Relaxed crystal structures

TaRuB (P-62m), relaxed in r2SCAN:
{"group": "P-62m", "cell": {"a": 6.239, "c": 3.249}, "sites": [["Ta", "3g", 0.5873, 0, 0.5], ["Ru", "3f", 0.2456, 0, 0], ["B", "2c", "1/3", "2/3", 0], ["B", "1b", 0, 0, 0.5]]}

TaPdB (Cmcm), relaxed in r2SCAN:
{"group": "Cmcm", "cell": {"a": 3.371, "b": 14.19, "c": 3.102}, "sites": [["Ta", "4c", 0, 0.41, 0.25], ["Pd", "4c", 0, 0.1969, 0.25], ["B", "4c", 0, 0.0313, 0.25]]}

TaRhB (Cmcm), relaxed in r2SCAN:
{"group": "Cmcm", "cell": {"a": 3.357, "b": 14.195, "c": 3.07}, "sites": [["Ta", "4c", 0, 0.4071, 0.25], ["Rh", "4c", 0, 0.1934, 0.25], ["B", "4c", 0, 0.0325, 0.25]]}

TaPtB (Cmcm), relaxed in r2SCAN:
{"group": "Cmcm", "cell": {"a": 3.43, "b": 13.994, "c": 3.145}, "sites": [["Ta", "4c", 0, 0.4092, 0.25], ["Pt", "4c", 0, 0.1949, 0.25], ["B", "4c", 0, 0.0316, 0.25]]}

TaIrBe (Pnma), relaxed in PBEsol:
{"group": "Pnma", "cell": {"a": 6.052, "b": 3.636, "c": 7.164}, "sites": [["Ta", "4c", 0.0242, 0.25, 0.1823], ["Ir", "4c", 0.1616, 0.25, 0.5636], ["Be", "4c", 0.2785, 0.25, 0.874]]}

TaIrBe (P-62m), relaxed in r2SCAN:
{"group": "P-62m", "cell": {"a": 6.313, "c": 3.44}, "sites": [["Ta", "3f", 0.4185, 0, 0], ["Ir", "3g", 0.75, 0, 0.5], ["Be", "1a", 0, 0, 0], ["Be", "2d", "1/3", "2/3", 0.5]]}
